Relaxed structures: I41/amd Sn(101) on Fd-3m YIr2(111)

5 cells of Sn(101) on 4 of YIr2(111), with [1-3-1] along [1-21]; the film is strained by +4.9% and −3.9% in the plane and +0.0% along its normal. The learned potential PET-MAD placed the film on the substrate, for up to three pairs of terminations. DFT then relaxed up to 6 Å on each side of the interface, with the rest of the substrate held and the rest of the film rigid, and the same atoms of each slab alone.

The interface (Ir48Sn50Y24), relaxed in r2SCAN+rVV10:
122
Lattice="0 9.2022 0 -10.6258 0 0 0 0 38.4" pbc="T T F"
Y -10.617 3.064 6.534
Y -5.304 3.064 6.534
Y -7.961 7.666 6.534
Y -2.648 7.666 6.534
Ir -9.319 0.744 7.947
Ir -4.006 0.744 7.947
Ir -7.964 3.098 7.945
Ir -2.651 3.098 7.945
Ir -6.663 5.345 7.947
Ir -1.35 5.345 7.947
Ir -10.621 7.699 7.945
Ir -5.308 7.699 7.945
Ir -6.606 0.748 7.951
Ir -1.293 0.748 7.951
Ir -9.262 5.349 7.951
Ir -3.95 5.349 7.951
Y -10.622 3.067 9.675
Y -5.309 3.067 9.675
Y -7.966 7.668 9.675
Y -2.653 7.668 9.675
Ir -7.965 1.532 10.067
Ir -2.653 1.532 10.067
Ir -10.622 6.133 10.067
Ir -5.309 6.133 10.067
Y -10.624 -0.001 10.662
Y -5.312 -0.001 10.662
Y -7.968 4.6 10.662
Y -2.655 4.6 10.662
Ir -7.969 0 12.264
Ir -2.657 0 12.264
Ir -9.298 2.301 12.264
Ir -6.641 2.301 12.264
Ir -3.985 2.301 12.264
Ir -1.328 2.301 12.264
Ir -5.313 4.601 12.264
Ir 0 4.601 12.264
Ir -9.298 6.902 12.264
Ir -6.641 6.902 12.264
Ir -3.985 6.902 12.264
Ir -1.328 6.902 12.264
Y -10.621 0.002 13.923
Y -5.307 0.007 13.937
Y -7.95 4.609 13.923
Y -2.646 4.58 13.909
Ir -10.598 3.04 14.449
Ir -5.349 3.078 14.401
Ir -7.948 7.667 14.408
Ir -2.699 7.69 14.44
Y -7.961 1.518 15.011
Y -2.644 1.497 15.026
Y -10.609 6.14 14.978
Y -5.276 6.139 15.011
Ir -5.26 1.508 16.544
Ir -9.25 3.83 16.549
Ir -3.929 3.768 16.529
Ir -2.583 6.1 16.517
Ir -1.283 8.421 16.548
Ir -6.605 3.806 16.596
Ir -1.316 3.78 16.591
Ir -7.934 6.119 16.56
Ir -9.264 8.414 16.574
Ir -6.596 8.438 16.562
Ir -0.007 1.514 16.66
Ir -3.92 8.479 16.837
Y -8.26 1.765 18.334
Y -10.528 5.737 18.256
Y -5.2 6.307 18.317
Y -2.45 1.545 18.384
Ir -2.831 4.661 18.741
Ir -10.595 8.88 18.849
Ir -5.686 0.267 18.917
Sn -5.237 3.061 18.94
Ir -7.625 4.777 18.88
Sn -7.973 7.707 18.928
Sn -2.362 7.457 18.973
Sn -0.059 1.467 20.773
Sn -9.341 4.184 20.76
Sn -4.144 8.748 20.943
Sn -2.005 3.932 21.041
Sn -10.464 7.329 21.074
Sn -7.042 0.819 21.17
Sn -6.333 4.988 21.234
Sn -2.344 0.831 22.935
Sn -4.273 6.412 22.862
Sn -8.565 8.299 23.047
Sn -6.341 2.762 23.202
Sn -0.048 4.514 23.31
Sn -1.44 7.196 23.622
Sn -3.516 3.442 23.708
Sn -10.05 1.619 23.765
Sn -7.871 5.535 23.768
Sn -5.647 8.918 23.805
Sn -3.608 0.462 25.865
Sn -7.858 2.302 25.865
Sn -1.483 4.143 25.865
Sn -5.733 5.983 25.865
Sn -9.983 7.823 25.865
Sn -0.75 1.258 26.521
Sn -5 3.098 26.521
Sn -9.25 4.939 26.521
Sn -2.875 6.779 26.521
Sn -7.125 8.62 26.521
Sn -5.107 0.063 28.798
Sn -9.357 1.904 28.798
Sn -2.982 3.744 28.798
Sn -7.232 5.585 28.798
Sn -0.857 7.425 28.798
Sn -2.203 0.889 29.237
Sn -6.453 2.729 29.237
Sn -0.078 4.569 29.237
Sn -4.328 6.41 29.237
Sn -8.578 8.25 29.237
Sn -0.23 1.469 31.494
Sn -4.48 3.309 31.494
Sn -8.73 5.149 31.494
Sn -2.355 6.99 31.494
Sn -6.605 8.83 31.494
Sn -3.751 0.438 31.852
Sn -8.001 2.279 31.852
Sn -1.625 4.119 31.852
Sn -5.876 5.96 31.852
Sn -10.126 7.8 31.852

The strained slab of I41/amd Sn(101) alone (Sn50), relaxed in r2SCAN+rVV10:
50
Lattice="0 9.2022 0 -10.6258 0 0 0 0 25.6" pbc="T T F"
Sn -0.617 1.407 7.263
Sn -4.867 3.247 7.263
Sn -9.117 5.088 7.263
Sn -2.742 6.928 7.263
Sn -6.992 8.769 7.263
Sn -4.152 0.363 7.483
Sn -8.403 2.203 7.483
Sn -2.027 4.043 7.483
Sn -6.277 5.884 7.483
Sn -10.528 7.724 7.483
Sn -2.291 0.954 9.777
Sn -6.541 2.795 9.777
Sn -0.166 4.635 9.777
Sn -4.416 6.476 9.777
Sn -8.666 8.316 9.777
Sn -9.956 1.794 10.222
Sn -3.58 3.634 10.222
Sn -7.831 5.475 10.222
Sn -1.455 7.315 10.222
Sn -5.706 9.155 10.222
Sn -3.662 0.534 12.465
Sn -7.912 2.375 12.465
Sn -1.537 4.215 12.465
Sn -5.787 6.056 12.465
Sn -10.037 7.896 12.465
Sn -0.804 1.33 13.121
Sn -5.054 3.171 13.121
Sn -9.305 5.011 13.121
Sn -2.929 6.851 13.121
Sn -7.179 8.692 13.121
Sn -5.161 0.136 15.398
Sn -9.412 1.976 15.398
Sn -3.036 3.817 15.398
Sn -7.287 5.657 15.398
Sn -0.911 7.498 15.398
Sn -2.257 0.961 15.838
Sn -6.507 2.802 15.838
Sn -0.132 4.642 15.838
Sn -4.382 6.483 15.838
Sn -8.633 8.323 15.838
Sn -0.284 1.541 18.094
Sn -4.535 3.382 18.094
Sn -8.785 5.222 18.094
Sn -2.409 7.062 18.094
Sn -6.66 8.903 18.094
Sn -3.805 0.511 18.452
Sn -8.055 2.351 18.452
Sn -1.68 4.192 18.452
Sn -5.93 6.032 18.452
Sn -10.181 7.873 18.452

The interface (Ir48Sn50Y24), relaxed in r2SCAN+rVV10:
122
Lattice="0 9.2022 0 -10.6258 0 0 0 0 38.4" pbc="T T F"
Ir -7.956 4.596 6.737
Ir -2.643 4.596 6.737
Ir -10.613 9.197 6.737
Ir -5.3 9.197 6.737
Y -10.622 3.06 7.149
Y -5.309 3.06 7.149
Y -7.965 7.661 7.149
Y -2.652 7.661 7.149
Ir -9.285 0.761 8.804
Ir -6.643 0.769 8.796
Ir -3.972 0.761 8.804
Ir -1.33 0.769 8.796
Ir -7.973 3.05 8.786
Ir -2.66 3.05 8.786
Ir -9.299 5.37 8.796
Ir -6.629 5.363 8.804
Ir -3.986 5.37 8.796
Ir -1.316 5.363 8.804
Ir -5.316 7.651 8.786
Ir -0.003 7.651 8.786
Y -5.313 3.063 10.43
Y 0 3.063 10.43
Y -7.969 7.664 10.43
Y -2.657 7.664 10.43
Ir -7.967 1.529 10.983
Ir -2.654 1.529 10.983
Ir -10.623 6.13 10.983
Ir -5.311 6.13 10.983
Y -7.97 4.596 11.481
Y -2.657 4.596 11.481
Y -5.313 9.197 11.481
Y -0.001 9.197 11.481
Ir -7.969 0 13.151
Ir -2.657 0 13.151
Ir -9.298 2.301 13.151
Ir -6.641 2.301 13.151
Ir -3.985 2.301 13.151
Ir -1.328 2.301 13.151
Ir -5.313 4.601 13.151
Ir 0 4.601 13.151
Ir -9.298 6.902 13.151
Ir -6.641 6.902 13.151
Ir -3.985 6.902 13.151
Ir -1.328 6.902 13.151
Y -7.961 4.581 14.739
Y -2.644 4.586 14.75
Y -5.296 9.18 14.742
Y -10.615 9.189 14.754
Ir -5.308 3.068 15.32
Ir -0.012 3.071 15.323
Ir -7.973 7.668 15.33
Ir -2.642 7.67 15.32
Y -7.943 1.51 15.767
Y -2.642 1.516 15.775
Y -10.608 6.106 15.788
Y -5.299 6.094 15.763
Ir -5.27 1.45 17.35
Ir -2.615 6.051 17.344
Ir -10.585 1.456 17.358
Ir -9.243 3.803 17.409
Ir -3.933 3.785 17.447
Ir -7.94 6.051 17.357
Ir -6.599 8.387 17.441
Ir -3.957 8.375 17.52
Ir -1.295 8.4 17.459
Ir -6.608 3.773 17.553
Ir -1.284 3.785 17.583
Ir -9.272 8.375 17.568
Y -7.933 1.447 18.919
Y -2.598 1.477 18.945
Y -5.267 6.066 18.899
Y -10.587 6.097 18.994
Sn -10.518 3.046 19.831
Sn -5.252 2.965 19.837
Sn -7.884 7.559 19.828
Sn -2.633 7.591 19.841
Sn -10.601 0.003 19.997
Sn -7.893 4.524 20.036
Sn -2.642 4.562 20.029
Sn -5.268 9.143 20.005
Sn -8.171 1.128 22.067
Sn -2.065 1.635 22.108
Sn -5.311 6.198 22.084
Sn -10.562 6.889 22.189
Sn -0.073 3.942 22.925
Sn -4.78 2.547 23.081
Sn -2.76 7.918 23.09
Sn -7.563 3.749 23.34
Sn -2.904 4.857 23.485
Sn -5.816 8.934 23.459
Sn -7.985 6.7 23.737
Sn -10.487 0.326 23.775
Sn -8.193 0.199 25.848
Sn -3.943 2.039 25.848
Sn -10.318 3.88 25.848
Sn -6.068 5.72 25.848
Sn -1.818 7.561 25.848
Sn -1.085 1.243 26.503
Sn -7.46 3.084 26.503
Sn -3.21 4.924 26.503
Sn -9.585 6.765 26.503
Sn -5.335 8.605 26.503
Sn -9.693 0.597 28.781
Sn -5.442 2.438 28.781
Sn -1.192 4.278 28.781
Sn -7.567 6.118 28.781
Sn -3.317 7.959 28.781
Sn -2.538 1.612 29.22
Sn -8.914 3.453 29.22
Sn -4.663 5.293 29.22
Sn -0.413 7.134 29.22
Sn -6.788 8.974 29.22
Sn -0.565 1.032 31.477
Sn -6.941 2.873 31.477
Sn -2.69 4.713 31.477
Sn -9.066 6.554 31.477
Sn -4.815 8.394 31.477
Sn -8.336 0.222 31.834
Sn -4.086 2.063 31.834
Sn -10.461 3.903 31.834
Sn -6.211 5.744 31.834
Sn -1.961 7.584 31.834

The interface (Ir48Sn50Y24), relaxed in r2SCAN+rVV10:
122
Lattice="0 9.2022 0 -10.6258 0 0 0 0 38.4" pbc="T T F"
Ir -9.304 0.755 6.872
Ir -6.617 0.752 6.87
Ir -3.991 0.755 6.872
Ir -1.304 0.752 6.87
Ir -7.965 3.083 6.865
Ir -2.653 3.083 6.865
Ir -9.273 5.353 6.87
Ir -6.647 5.357 6.872
Ir -3.96 5.353 6.87
Ir -1.334 5.357 6.872
Ir -10.622 7.684 6.865
Ir -5.309 7.684 6.865
Y -10.621 3.065 8.136
Y -5.308 3.065 8.136
Y -7.964 7.666 8.136
Y -2.651 7.666 8.136
Ir -7.964 1.535 8.986
Ir -2.651 1.535 8.986
Ir -10.62 6.136 8.986
Ir -5.308 6.136 8.986
Y -7.965 4.599 9.449
Y -2.653 4.599 9.449
Y -10.622 9.2 9.449
Y -5.309 9.2 9.449
Ir -9.31 2.305 11.088
Ir -6.619 2.31 11.083
Ir -3.997 2.305 11.088
Ir -1.306 2.31 11.083
Ir -10.622 4.584 11.085
Ir -5.309 4.584 11.085
Ir -9.275 6.911 11.083
Ir -6.654 6.906 11.088
Ir -3.962 6.911 11.083
Ir -1.341 6.906 11.088
Ir -7.965 9.185 11.085
Ir -2.652 9.185 11.085
Y -5.313 0 12.73
Y 0 0 12.73
Y -7.969 4.601 12.73
Y -2.657 4.601 12.73
Ir -5.309 3.068 13.326
Ir -0.001 3.105 13.309
Ir -2.68 7.641 13.317
Ir -7.945 7.674 13.299
Y -7.957 1.541 13.717
Y -2.662 1.528 13.664
Y -10.618 6.134 13.719
Y -5.308 6.123 13.747
Ir -10.604 1.516 15.393
Ir -7.952 6.112 15.447
Ir -9.283 8.446 15.415
Ir -1.294 8.417 15.421
Ir -5.321 1.496 15.462
Ir -9.276 3.83 15.472
Ir -6.641 3.831 15.519
Ir -3.966 3.835 15.492
Ir -1.314 3.852 15.488
Ir -2.635 6.116 15.486
Ir -6.613 8.429 15.454
Ir -3.981 8.414 15.507
Y -2.631 1.525 16.747
Y -7.976 1.554 16.939
Y -10.598 6.122 16.941
Y -5.266 6.08 16.983
Ir -10.584 0.02 17.585
Ir -8.016 4.626 17.702
Ir -2.651 4.622 17.744
Ir -5.349 9.16 17.742
Y -5.265 2.908 18.021
Y -7.924 7.701 17.973
Y -0.031 3.007 18.097
Y -2.581 7.743 18.075
Sn -2.801 1.483 19.79
Sn -1.212 5.424 19.94
Sn -9.767 0.13 20.035
Sn -5.167 7.495 19.973
Sn -6.734 0.801 20.122
Sn -7.551 3.636 20.086
Sn -4.171 4.738 20.165
Sn -9.024 6.157 20.38
Sn -0.383 2.733 21.173
Sn -2.358 8.008 21.183
Sn -4.545 1.587 22.284
Sn -6.64 6.892 22.477
Sn -2.478 5.107 22.748
Sn -0.135 8.848 22.927
Sn -8.703 3.26 22.96
Sn -7.861 0.359 23.319
Sn -5.87 4.118 23.423
Sn -10.14 5.929 23.395
Sn -1.812 2.167 23.603
Sn -4.066 8.045 23.565
Sn -6.059 1.057 25.636
Sn -10.309 2.897 25.636
Sn -3.933 4.738 25.636
Sn -8.184 6.578 25.636
Sn -1.808 8.419 25.636
Sn -9.576 0.013 26.292
Sn -3.201 1.853 26.292
Sn -7.451 3.693 26.292
Sn -1.075 5.534 26.292
Sn -5.326 7.374 26.292
Sn -7.558 0.659 28.569
Sn -1.182 2.499 28.569
Sn -5.433 4.34 28.569
Sn -9.683 6.18 28.569
Sn -3.308 8.02 28.569
Sn -4.654 1.484 29.009
Sn -8.904 3.324 29.009
Sn -2.528 5.165 29.009
Sn -6.779 7.005 29.009
Sn -0.403 8.846 29.009
Sn -9.056 0.223 31.265
Sn -2.681 2.064 31.265
Sn -6.931 3.904 31.265
Sn -0.555 5.745 31.265
Sn -4.806 7.585 31.265
Sn -6.202 1.034 31.623
Sn -10.452 2.874 31.623
Sn -4.076 4.715 31.623
Sn -8.327 6.555 31.623
Sn -1.951 8.395 31.623
